Relaxed structures: I4/mcm CuAl2(110) on Pm-3m TbMg(110)

8 cells of CuAl2(110) on 8 of TbMg(110), with [1-15] along [1-13]; the film is strained by +1.7% and −1.7% in the plane and +0.1% along its normal. The learned potential PET-MAD placed the film on the substrate, for up to three pairs of terminations. DFT then relaxed up to 6 Å on each side of the interface, with the rest of the substrate held and the rest of the film rigid, and the same atoms of each slab alone.

The interface (96 Al, 48 Cu, 40 Mg and 40 Tb atoms), relaxed in r2SCAN+rVV10:
224
Lattice="-11.3655 -5.3577 0 7.577 -10.7155 0 0 0 38.4" pbc="T T F"
Mg -1.896 -13.404 7.245
Mg -5.684 -8.046 7.245
Mg -1.896 -8.046 7.245
Mg 1.893 -8.046 7.245
Mg 5.681 -8.046 7.245
Mg -5.684 -2.688 7.245
Mg -1.896 -2.688 7.245
Mg 1.893 -2.688 7.245
Tb -3.789 -10.726 7.402
Tb -0.001 -10.726 7.402
Tb 3.788 -10.726 7.402
Tb -7.578 -5.368 7.402
Tb -3.789 -5.368 7.402
Tb -0.001 -5.368 7.402
Tb 3.788 -5.368 7.402
Tb -0.001 -0.011 7.402
Tb -3.793 -13.396 9.918
Tb -0.005 -13.396 9.918
Tb -7.582 -8.038 9.918
Tb -3.793 -8.038 9.918
Tb -0.005 -8.038 9.918
Tb 3.784 -8.038 9.918
Tb -3.793 -2.68 9.918
Tb -0.005 -2.68 9.918
Mg -5.683 -10.716 10.004
Mg -1.895 -10.716 10.004
Mg 1.894 -10.716 10.004
Mg 5.682 -10.716 10.004
Mg -9.472 -5.358 10.004
Mg -5.683 -5.358 10.004
Mg -1.895 -5.358 10.004
Mg 1.894 -5.358 10.004
Mg -1.894 -13.394 12.638
Tb -3.789 -10.715 12.638
Tb 0 -10.716 12.638
Tb 3.788 -10.716 12.638
Mg -5.683 -8.037 12.638
Mg -1.894 -8.037 12.638
Mg 1.894 -8.037 12.638
Mg 5.683 -8.037 12.638
Tb -7.577 -5.358 12.638
Tb -3.789 -5.358 12.638
Tb 0 -5.358 12.638
Tb 3.788 -5.358 12.638
Mg -5.683 -2.679 12.638
Mg -1.894 -2.679 12.638
Mg 1.894 -2.679 12.638
Tb 0 0 12.638
Tb -0.053 -13.365 15.156
Tb 3.841 -8.059 15.157
Tb -3.79 -13.397 15.285
Mg -5.788 -10.744 15.332
Tb -0.014 -8.06 15.314
Tb -3.912 -7.998 15.295
Mg 1.908 -5.396 15.291
Mg -9.358 -5.322 15.326
Mg -5.705 -5.318 15.284
Tb -3.76 -2.676 15.313
Tb 0.122 -2.704 15.291
Mg 5.783 -10.752 15.425
Mg -2.004 -10.679 15.431
Mg 1.904 -10.725 15.384
Tb -7.579 -8.036 15.353
Mg -1.882 -5.363 15.371
Mg 1.54 -12.586 17.696
Mg 2.272 -8.885 17.702
Mg -1.768 -13.152 17.878
Mg 5.562 -8.315 17.884
Mg -2.399 -7.99 17.917
Mg -1.37 -2.779 17.926
Tb -0.01 -5.922 18.036
Tb -3.769 -4.846 18.027
Tb -4.186 -10.823 18.101
Tb 3.378 -6.002 18.092
Tb -10.957 -5.283 18.093
Tb -7.158 -4.74 18.093
Tb 4.248 -11.196 18.307
Tb -0.437 -10.282 18.306
Mg -9.333 -8.226 18.267
Mg -5.821 -7.886 18.263
Al 1.176 -8.283 20.07
Al -3.595 -7.04 20.134
Al -0.174 -3.732 20.145
Al -4.944 -2.489 20.062
Al -2.147 -11.752 20.249
Al 5.956 -9.732 20.25
Cu 1.905 -10.743 20.279
Al -6.664 -10.29 20.326
Al -8.468 -5.842 20.321
Cu 0.236 -12.493 20.375
Cu 3.573 -8.993 20.381
Cu -1.473 -14.171 20.48
Cu -6.083 -12.673 20.489
Cu -2.78 -9.388 20.497
Cu -1.16 -7.695 20.467
Cu -5.973 -6.34 20.527
Cu 2.204 -4.429 20.528
Cu -2.608 -3.076 20.469
Cu -0.987 -1.382 20.494
Cu -7.566 -8.066 20.609
Cu 0.537 -6.039 20.774
Cu -4.304 -4.733 20.771
Cu -4.423 -11.042 20.895
Cu -10.708 -5.088 20.889
Al -1.886 -5.388 21.323
Al 4.196 -11.412 21.399
Al -0.386 -10.076 21.4
Al 2.938 -6.717 21.381
Al -6.707 -4.053 21.378
Al -3.776 -13.423 21.456
Al -5.11 -8.637 21.526
Al 1.345 -2.133 21.529
Al 1.585 -12.086 22.599
Al 2.225 -9.402 22.601
Al -1.084 -12.79 22.655
Al 4.896 -8.7 22.658
Al -2.499 -8.009 22.673
Al 0.255 -7.482 22.74
Al -4.022 -3.291 22.738
Al -1.268 -2.761 22.672
Al -5.883 -11.345 22.822
Al -2.987 -10.777 22.816
Al 6.801 -10.711 22.814
Al -7.864 -9.441 22.752
Al -7.268 -6.689 22.751
Al -4.548 -6.127 22.774
Al -9.25 -4.785 22.819
Al 0.782 -4.644 22.777
Al 2.861 -6.722 24.049
Al -1.883 -5.387 24.038
Al -6.627 -4.05 24.047
Al -3.777 -13.423 24.094
Al 4.245 -11.416 24.052
Al -0.434 -10.072 24.053
Al -5.185 -8.72 24.135
Al 1.42 -2.052 24.137
Cu -1.415 -14.075 24.843
Cu 0.263 -12.417 24.807
Cu 1.905 -10.745 24.816
Cu -2.807 -9.385 24.845
Cu 3.548 -9.072 24.807
Cu -7.566 -8.065 24.844
Cu -1.16 -7.72 24.826
Cu 5.225 -7.414 24.844
Cu 0.488 -6.057 24.844
Cu -4.255 -4.715 24.843
Cu -2.606 -3.054 24.825
Cu -0.96 -1.387 24.844
Cu -4.476 -11.07 24.867
Cu -5.915 -6.377 24.866
Cu -10.655 -5.061 24.867
Cu 2.149 -4.395 24.867
Al -2.119 -11.749 25.617
Al -6.854 -10.409 25.617
Al 5.932 -9.74 25.617
Al 1.196 -8.4 25.617
Al -3.539 -7.061 25.617
Al -8.275 -5.721 25.617
Al -0.224 -3.712 25.617
Al -4.96 -2.373 25.617
Al -2.817 -14.359 26.937
Al -0.01 -13.824 26.939
Al -4.746 -12.484 26.939
Al 0.498 -11.01 26.937
Al 3.304 -10.475 26.939
Al -4.237 -9.671 26.937
Al -1.431 -9.136 26.939
Al -8.973 -8.331 26.937
Al -6.167 -7.796 26.939
Al 3.813 -7.662 26.937
Al -0.923 -6.322 26.937
Al 1.884 -5.787 26.939
Al -5.658 -4.983 26.937
Al -2.852 -4.448 26.939
Al -2.343 -1.634 26.937
Al 0.463 -1.099 26.939
Al -2.126 -11.748 28.342
Al -6.861 -10.409 28.342
Al 5.925 -9.739 28.342
Al 1.189 -8.4 28.342
Al -3.546 -7.06 28.342
Al -8.282 -5.721 28.342
Al -0.231 -3.711 28.342
Al -4.967 -2.372 28.342
Cu -1.413 -14.091 29.029
Cu 0.244 -12.418 29.027
Cu -4.491 -11.078 29.027
Cu 1.902 -10.742 29.029
Cu -2.834 -9.403 29.029
Cu 3.559 -9.069 29.027
Cu -7.569 -8.063 29.029
Cu -1.177 -7.73 29.027
Cu 5.217 -7.394 29.029
Cu -5.912 -6.39 29.027
Cu 0.481 -6.054 29.029
Cu -10.648 -5.051 29.027
Cu -4.254 -4.715 29.029
Cu 2.138 -4.381 29.027
Cu -2.597 -3.041 29.027
Cu -0.939 -1.366 29.029
Al -3.78 -13.423 29.957
Al 4.271 -11.413 29.957
Al -0.465 -10.074 29.957
Al -5.201 -8.735 29.957
Al 2.85 -6.725 29.957
Al -1.886 -5.386 29.957
Al -6.621 -4.046 29.957
Al 1.429 -2.037 29.957
Al -1.139 -12.708 31.166
Al 1.619 -12.12 31.168
Al -5.874 -11.368 31.166
Al -3.117 -10.78 31.168
Al 6.912 -10.698 31.166
Al -7.853 -9.441 31.168
Al 2.176 -9.359 31.166
Al 4.934 -8.771 31.168
Al -2.559 -8.02 31.166
Al 0.198 -7.432 31.168
Al -7.295 -6.68 31.166
Al -4.538 -6.092 31.168
Al -9.273 -4.753 31.168
Al 0.755 -4.671 31.166
Al -3.98 -3.332 31.166
Al -1.223 -2.744 31.168

The strained slab of I4/mcm CuAl2(110) alone (96 Al and 48 Cu atoms), relaxed in r2SCAN+rVV10:
144
Lattice="-11.3655 -5.3577 0 7.577 -10.7155 0 0 0 24" pbc="T T F"
Al -2.116 -11.749 6.452
Al -6.852 -10.41 6.452
Al 5.934 -9.74 6.452
Al 1.199 -8.401 6.452
Al -3.537 -7.061 6.452
Al -8.273 -5.722 6.452
Al -0.222 -3.712 6.452
Al -4.957 -2.373 6.452
Cu -1.406 -14.094 6.973
Cu 0.251 -12.419 6.967
Cu -4.484 -11.08 6.967
Cu 1.909 -10.745 6.973
Cu -2.827 -9.405 6.973
Cu 3.566 -9.071 6.967
Cu -7.562 -8.066 6.973
Cu -1.169 -7.731 6.967
Cu 5.224 -7.396 6.973
Cu -5.905 -6.392 6.967
Cu 0.488 -6.057 6.973
Cu -10.64 -5.052 6.967
Cu -4.247 -4.717 6.973
Cu 2.145 -4.383 6.967
Cu -2.59 -3.043 6.967
Cu -0.932 -1.369 6.974
Al -3.774 -13.424 7.695
Al 4.277 -11.415 7.696
Al -0.459 -10.075 7.695
Al -5.194 -8.736 7.695
Al 2.856 -6.727 7.695
Al -1.88 -5.387 7.695
Al -6.615 -4.048 7.695
Al 1.435 -2.039 7.696
Al -1.138 -12.695 9.063
Al 1.64 -12.143 9.063
Al -5.874 -11.356 9.063
Al -3.095 -10.804 9.063
Al 6.912 -10.686 9.064
Al -7.831 -9.464 9.063
Al 2.177 -9.347 9.063
Al 4.955 -8.794 9.064
Al -2.559 -8.007 9.063
Al 0.22 -7.455 9.063
Al -7.295 -6.668 9.064
Al -4.516 -6.116 9.063
Al -9.251 -4.776 9.063
Al 0.756 -4.659 9.063
Al -3.98 -3.319 9.063
Al -1.201 -2.767 9.064
Al -3.775 -13.424 10.39
Al 4.276 -11.415 10.391
Al -0.46 -10.076 10.39
Al -5.195 -8.736 10.39
Al 2.855 -6.727 10.39
Al -1.881 -5.388 10.39
Al -6.616 -4.048 10.39
Al 1.435 -2.039 10.39
Cu -1.407 -14.094 11.159
Cu 0.251 -12.42 11.167
Cu -4.485 -11.08 11.167
Cu 1.908 -10.746 11.159
Cu -2.828 -9.406 11.159
Cu 3.566 -9.071 11.167
Cu -7.564 -8.066 11.159
Cu -1.17 -7.732 11.167
Cu 5.223 -7.397 11.159
Cu -5.905 -6.392 11.167
Cu 0.487 -6.057 11.159
Cu -10.641 -5.053 11.167
Cu -4.249 -4.718 11.159
Cu 2.145 -4.383 11.167
Cu -2.59 -3.044 11.167
Cu -0.934 -1.369 11.159
Al -2.116 -11.75 11.934
Al -6.851 -10.411 11.934
Al 5.935 -9.741 11.934
Al 1.199 -8.402 11.934
Al -3.537 -7.062 11.934
Al -8.272 -5.723 11.934
Al -0.222 -3.713 11.934
Al -4.957 -2.374 11.934
Al -2.814 -14.36 13.254
Al -0.008 -13.825 13.256
Al -4.743 -12.486 13.256
Al 0.501 -11.011 13.254
Al 3.307 -10.476 13.256
Al -4.235 -9.672 13.254
Al -1.428 -9.137 13.256
Al -8.97 -8.333 13.254
Al -6.164 -7.797 13.256
Al 3.816 -7.663 13.254
Al -0.92 -6.324 13.254
Al 1.887 -5.788 13.256
Al -5.655 -4.984 13.254
Al -2.849 -4.449 13.256
Al -2.341 -1.635 13.254
Al 0.466 -1.1 13.256
Al -2.123 -11.749 14.659
Al -6.858 -10.41 14.659
Al 5.928 -9.74 14.659
Al 1.192 -8.401 14.659
Al -3.543 -7.061 14.659
Al -8.279 -5.722 14.659
Al -0.229 -3.713 14.659
Al -4.964 -2.373 14.659
Cu -1.41 -14.092 15.346
Cu 0.247 -12.419 15.344
Cu -4.489 -11.079 15.344
Cu 1.905 -10.743 15.346
Cu -2.831 -9.404 15.346
Cu 3.562 -9.07 15.344
Cu -7.566 -8.065 15.346
Cu -1.174 -7.731 15.344
Cu 5.22 -7.395 15.346
Cu -5.909 -6.391 15.344
Cu 0.484 -6.056 15.346
Cu -10.645 -5.052 15.344
Cu -4.252 -4.716 15.346
Cu 2.141 -4.382 15.344
Cu -2.594 -3.043 15.344
Cu -0.937 -1.367 15.346
Al -3.777 -13.424 16.274
Al 4.274 -11.415 16.274
Al -0.462 -10.075 16.274
Al -5.198 -8.736 16.274
Al 2.853 -6.727 16.274
Al -1.883 -5.387 16.274
Al -6.618 -4.048 16.274
Al 1.432 -2.039 16.274
Al -1.136 -12.709 17.483
Al 1.621 -12.121 17.485
Al -5.872 -11.369 17.483
Al -3.114 -10.781 17.485
Al 6.915 -10.7 17.483
Al -7.85 -9.442 17.485
Al 2.179 -9.36 17.483
Al 4.936 -8.772 17.485
Al -2.557 -8.021 17.483
Al 0.201 -7.433 17.485
Al -7.292 -6.681 17.483
Al -4.535 -6.093 17.485
Al -9.27 -4.754 17.485
Al 0.758 -4.672 17.483
Al -3.977 -3.333 17.483
Al -1.22 -2.745 17.485

The interface (96 Al, 48 Cu, 40 Mg and 40 Tb atoms), relaxed in r2SCAN+rVV10:
224
Lattice="-11.3655 -5.3577 0 7.577 -10.7155 0 0 0 38.4" pbc="T T F"
Mg -1.896 -13.404 7.18
Mg -5.684 -8.046 7.18
Mg -1.896 -8.046 7.18
Mg 1.893 -8.046 7.18
Mg 5.681 -8.046 7.18
Mg -5.684 -2.688 7.18
Mg -1.896 -2.688 7.18
Mg 1.893 -2.688 7.18
Tb -3.789 -10.726 7.337
Tb -0.001 -10.726 7.337
Tb 3.788 -10.726 7.337
Tb -7.578 -5.368 7.337
Tb -3.789 -5.368 7.337
Tb -0.001 -5.368 7.337
Tb 3.788 -5.368 7.337
Tb -0.001 -0.011 7.337
Tb -3.793 -13.396 9.853
Tb -0.005 -13.396 9.853
Mg -5.683 -10.716 9.94
Mg -1.895 -10.716 9.94
Mg 1.894 -10.716 9.94
Mg 5.682 -10.716 9.94
Tb -7.582 -8.038 9.853
Tb -3.793 -8.038 9.853
Tb -0.005 -8.038 9.853
Tb 3.784 -8.038 9.853
Mg -9.472 -5.358 9.94
Mg -5.683 -5.358 9.94
Mg -1.895 -5.358 9.94
Mg 1.894 -5.358 9.94
Tb -3.793 -2.68 9.853
Tb -0.005 -2.68 9.853
Mg -1.894 -13.394 12.573
Tb -3.789 -10.715 12.573
Tb 0 -10.716 12.573
Tb 3.788 -10.716 12.573
Mg -5.683 -8.037 12.573
Mg -1.894 -8.037 12.573
Mg 1.894 -8.037 12.573
Mg 5.683 -8.037 12.573
Tb -7.577 -5.358 12.573
Tb -3.789 -5.358 12.573
Tb 0 -5.358 12.573
Tb 3.788 -5.358 12.573
Mg -5.683 -2.679 12.573
Mg -1.894 -2.679 12.573
Mg 1.894 -2.679 12.573
Tb 0 0 12.573
Tb -0.038 -13.423 15.128
Tb -3.754 -8.013 15.136
Mg 5.77 -10.665 15.204
Tb -7.67 -7.997 15.21
Tb 3.786 -8.038 15.171
Mg -5.681 -5.355 15.159
Mg -1.831 -5.407 15.237
Mg 1.806 -5.405 15.197
Mg -9.542 -5.303 15.246
Tb -3.695 -2.709 15.213
Tb -3.827 -13.328 15.255
Mg 1.84 -10.79 15.334
Mg -5.642 -10.64 15.332
Tb 0.035 -8.094 15.255
Tb 0 -2.678 15.406
Mg -1.888 -10.715 15.506
Mg 1.699 -13.405 17.654
Tb -7.73 -10.412 17.743
Mg -5.491 -8.024 17.669
Mg -1.76 -13.302 17.834
Tb 3.921 -10.995 17.752
Mg -2.021 -8.122 17.843
Tb -7.459 -5.51 17.787
Tb -3.905 -5.204 17.783
Mg 2.223 -8.073 17.909
Mg 5.339 -7.977 17.909
Tb -3.744 -15.754 18.022
Tb -0.061 -5.645 18.015
Tb -3.902 -10.694 18.339
Mg -1.67 -2.754 18.326
Mg 1.651 -2.578 18.337
Tb 0.116 -10.739 18.36
Al -0.062 -14.007 20.1
Al -6.724 -7.982 20.14
Al -3.729 -7.389 20.106
Al -4.688 -2.668 20.142
Al -4.525 -12.993 20.181
Al 5.596 -10.089 20.238
Al 0.702 -8.397 20.169
Al 1.958 -5.943 20.233
Al -8.696 -5.96 20.317
Al -2.72 -4.693 20.33
Al -2.008 -12.074 20.386
Al -6.531 -10.984 20.374
Al 2.72 -10.395 20.383
Al -1.801 -9.344 20.384
Al -0.06 -4.055 20.489
Al 0.025 -1.27 20.491
Al -5.693 -5.337 20.924
Al -2.864 -14.757 21.429
Al -0.961 -6.638 21.413
Al 0.428 -11.354 21.543
Al -4.24 -10.039 21.533
Al -9.014 -8.644 21.639
Al 3.777 -8.014 21.595
Al -2.386 -2.03 21.638
Cu -5.052 -7.621 22.235
Cu -6.34 -3.056 22.241
Cu 2.82 -12.054 22.344
Cu -6.639 -9.333 22.334
Cu 1.412 -7.346 22.349
Cu -3.336 -6.041 22.336
Cu -8.058 -4.636 22.333
Cu -3.507 -12.434 22.429
Cu 4.424 -10.333 22.395
Cu -0.309 -8.959 22.424
Cu 6.136 -8.688 22.357
Cu 3.123 -5.699 22.391
Cu -1.907 -10.699 22.484
Cu -9.749 -6.29 22.495
Cu -1.644 -4.388 22.497
Cu -0.015 -2.66 22.515
Al -1.136 -13.062 23.101
Al -5.875 -11.692 23.133
Al 6.814 -10.992 23.139
Al 2.058 -9.694 23.137
Al -2.68 -8.332 23.097
Al -7.305 -6.925 23.068
Al 0.733 -5.045 23.138
Al -4.088 -3.751 23.071
Al 1.434 -12.358 24.437
Al -5.253 -9.034 24.434
Al -3.842 -13.775 24.504
Al 4.19 -11.75 24.469
Al -3.338 -10.955 24.499
Al -0.481 -10.436 24.498
Al -8.007 -9.643 24.466
Al 4.742 -8.961 24.486
Al 0.024 -7.618 24.502
Al 2.803 -7.071 24.483
Al -4.731 -6.296 24.451
Al -1.939 -5.778 24.514
Al -9.455 -4.9 24.513
Al -6.665 -4.382 24.452
Al -1.47 -2.929 24.52
Al 1.44 -2.392 24.52
Al -1.199 -13.041 25.81
Al -5.934 -11.702 25.81
Al 6.852 -11.032 25.81
Al 2.116 -9.693 25.81
Al -2.619 -8.354 25.81
Al -7.355 -7.014 25.81
Al 0.696 -5.005 25.81
Al -4.04 -3.666 25.81
Cu 1.169 -13.71 26.581
Cu -3.567 -12.371 26.581
Cu 2.826 -12.036 26.582
Cu -1.91 -10.697 26.582
Cu 4.484 -10.362 26.581
Cu -6.645 -9.357 26.582
Cu -0.252 -9.022 26.581
Cu 6.141 -8.688 26.582
Cu -4.988 -7.683 26.581
Cu 1.405 -7.348 26.582
Cu -9.723 -6.343 26.581
Cu -3.33 -6.009 26.582
Cu 3.063 -5.674 26.581
Cu -8.066 -4.669 26.582
Cu -1.673 -4.334 26.581
Cu -0.015 -2.66 26.582
Al -2.856 -14.716 27.331
Al 0.459 -11.367 27.331
Al -4.276 -10.027 27.331
Al 3.774 -8.018 27.331
Al -0.961 -6.679 27.331
Al -5.697 -5.34 27.331
Al 2.354 -3.33 27.331
Al -2.382 -1.991 27.331
Al -0.223 -13.992 28.668
Al -4.958 -12.652 28.668
Al -2.181 -12.092 28.67
Al -6.917 -10.752 28.67
Al 3.092 -10.643 28.668
Al 5.87 -10.082 28.67
Al -1.643 -9.304 28.668
Al 1.134 -8.743 28.67
Al -6.379 -7.964 28.668
Al -3.602 -7.404 28.67
Al -8.337 -6.064 28.67
Al 1.671 -5.955 28.668
Al -3.064 -4.615 28.668
Al -0.287 -4.055 28.67
Al -5.022 -2.716 28.67
Al 0.251 -1.267 28.668
Al -2.858 -14.715 30.05
Al 0.457 -11.366 30.05
Al -4.279 -10.027 30.05
Al 3.772 -8.018 30.05
Al -0.964 -6.678 30.05
Al -5.699 -5.339 30.05
Al 2.351 -3.33 30.05
Al -2.384 -1.99 30.05
Cu 1.166 -13.71 30.772
Cu -3.57 -12.371 30.772
Cu 2.825 -12.038 30.762
Cu -1.911 -10.698 30.762
Cu 4.481 -10.362 30.772
Cu -6.647 -9.359 30.762
Cu -0.255 -9.022 30.772
Cu 6.14 -8.689 30.762
Cu -4.991 -7.683 30.772
Cu 1.404 -7.35 30.762
Cu -9.726 -6.343 30.772
Cu -3.332 -6.011 30.762
Cu 3.06 -5.674 30.772
Cu -8.067 -4.671 30.762
Cu -1.676 -4.334 30.772
Cu -0.017 -2.662 30.762
Al -1.203 -13.042 31.232
Al -5.939 -11.702 31.232
Al 6.847 -11.033 31.232
Al 2.112 -9.693 31.232
Al -2.624 -8.354 31.232
Al -7.36 -7.014 31.232
Al 0.691 -5.005 31.232
Al -4.045 -3.666 31.232

The strained slab of I4/mcm CuAl2(110) alone (96 Al and 48 Cu atoms), relaxed in r2SCAN+rVV10:
144
Lattice="-11.3655 -5.3577 0 7.577 -10.7155 0 0 0 24" pbc="T T F"
Al -0.224 -13.998 6.516
Al -4.96 -12.658 6.516
Al -2.183 -12.077 6.515
Al -6.918 -10.737 6.515
Al 3.091 -10.649 6.516
Al 5.868 -10.068 6.515
Al -1.645 -9.31 6.516
Al 1.132 -8.728 6.515
Al -6.38 -7.97 6.516
Al -3.604 -7.389 6.515
Al -8.339 -6.049 6.515
Al 1.67 -5.961 6.516
Al -3.065 -4.622 6.516
Al -0.289 -4.04 6.515
Al -5.024 -2.701 6.515
Al 0.25 -1.273 6.516
Al -2.859 -14.713 7.735
Al 0.455 -11.364 7.735
Al -4.28 -10.025 7.735
Al 3.771 -8.016 7.735
Al -0.965 -6.676 7.735
Al -5.701 -5.337 7.735
Al 2.35 -3.328 7.735
Al -2.386 -1.988 7.735
Cu 1.166 -13.708 8.657
Cu -3.57 -12.369 8.657
Cu 2.824 -12.034 8.657
Cu -1.912 -10.694 8.657
Cu 4.481 -10.36 8.657
Cu -6.648 -9.355 8.657
Cu -0.255 -9.02 8.657
Cu 6.138 -8.685 8.657
Cu -4.991 -7.681 8.657
Cu 1.403 -7.346 8.657
Cu -9.726 -6.341 8.657
Cu -3.333 -6.006 8.657
Cu 3.06 -5.671 8.657
Cu -8.068 -4.667 8.657
Cu -1.676 -4.332 8.657
Cu -0.018 -2.658 8.657
Al -1.202 -13.039 9.334
Al -5.938 -11.699 9.334
Al 6.849 -11.029 9.334
Al 2.113 -9.69 9.334
Al -2.623 -8.351 9.334
Al -7.358 -7.011 9.334
Al 0.692 -5.002 9.334
Al -4.043 -3.662 9.334
Al -3.823 -13.775 10.745
Al 1.421 -12.301 10.745
Al 4.227 -11.766 10.745
Al -3.314 -10.962 10.745
Al -0.508 -10.427 10.745
Al -8.05 -9.622 10.745
Al -5.244 -9.087 10.745
Al 4.736 -8.953 10.745
Al 0.001 -7.613 10.745
Al 2.807 -7.078 10.745
Al -4.735 -6.274 10.745
Al -1.929 -5.739 10.745
Al -9.471 -4.934 10.745
Al -6.664 -4.399 10.745
Al -1.42 -2.925 10.745
Al 1.386 -2.39 10.745
Al -1.199 -13.039 12.064
Al -5.934 -11.7 12.064
Al 6.852 -11.03 12.064
Al 2.116 -9.691 12.064
Al -2.619 -8.351 12.064
Al -7.355 -7.012 12.064
Al 0.696 -5.003 12.064
Al -4.04 -3.663 12.064
Cu 1.169 -13.708 12.835
Cu -3.567 -12.369 12.835
Cu 2.826 -12.034 12.836
Cu -1.91 -10.694 12.836
Cu 4.483 -10.36 12.835
Cu -6.645 -9.355 12.836
Cu -0.252 -9.02 12.835
Cu 6.141 -8.685 12.836
Cu -4.988 -7.681 12.835
Cu 1.405 -7.346 12.836
Cu -9.723 -6.341 12.835
Cu -3.33 -6.006 12.836
Cu 3.063 -5.672 12.835
Cu -8.066 -4.667 12.836
Cu -1.673 -4.332 12.835
Cu -0.015 -2.658 12.836
Al -2.856 -14.713 13.585
Al 0.459 -11.365 13.585
Al -4.277 -10.025 13.585
Al 3.774 -8.016 13.585
Al -0.962 -6.677 13.585
Al -5.697 -5.337 13.585
Al 2.353 -3.328 13.585
Al -2.382 -1.989 13.585
Al -0.223 -13.989 14.922
Al -4.959 -12.65 14.922
Al -2.181 -12.09 14.924
Al -6.917 -10.75 14.924
Al 3.092 -10.641 14.922
Al 5.869 -10.08 14.924
Al -1.644 -9.302 14.922
Al 1.134 -8.741 14.924
Al -6.379 -7.962 14.922
Al -3.602 -7.402 14.924
Al -8.337 -6.062 14.924
Al 1.671 -5.953 14.922
Al -3.064 -4.613 14.922
Al -0.287 -4.053 14.924
Al -5.022 -2.713 14.924
Al 0.251 -1.265 14.922
Al -2.858 -14.713 16.304
Al 0.457 -11.364 16.304
Al -4.279 -10.025 16.304
Al 3.772 -8.016 16.304
Al -0.964 -6.676 16.304
Al -5.699 -5.337 16.304
Al 2.351 -3.328 16.304
Al -2.385 -1.988 16.304
Cu 1.165 -13.708 17.026
Cu -3.57 -12.369 17.026
Cu 2.824 -12.036 17.016
Cu -1.911 -10.696 17.016
Cu 4.48 -10.36 17.026
Cu -6.647 -9.357 17.016
Cu -0.255 -9.02 17.026
Cu 6.139 -8.687 17.016
Cu -4.991 -7.681 17.026
Cu 1.404 -7.348 17.016
Cu -9.726 -6.341 17.026
Cu -3.332 -6.008 17.016
Cu 3.06 -5.671 17.026
Cu -8.068 -4.669 17.016
Cu -1.676 -4.332 17.026
Cu -0.017 -2.66 17.016
Al -1.204 -13.04 17.486
Al -5.939 -11.7 17.486
Al 6.847 -11.03 17.486
Al 2.111 -9.691 17.486
Al -2.624 -8.352 17.486
Al -7.36 -7.012 17.486
Al 0.691 -5.003 17.486
Al -4.045 -3.664 17.486
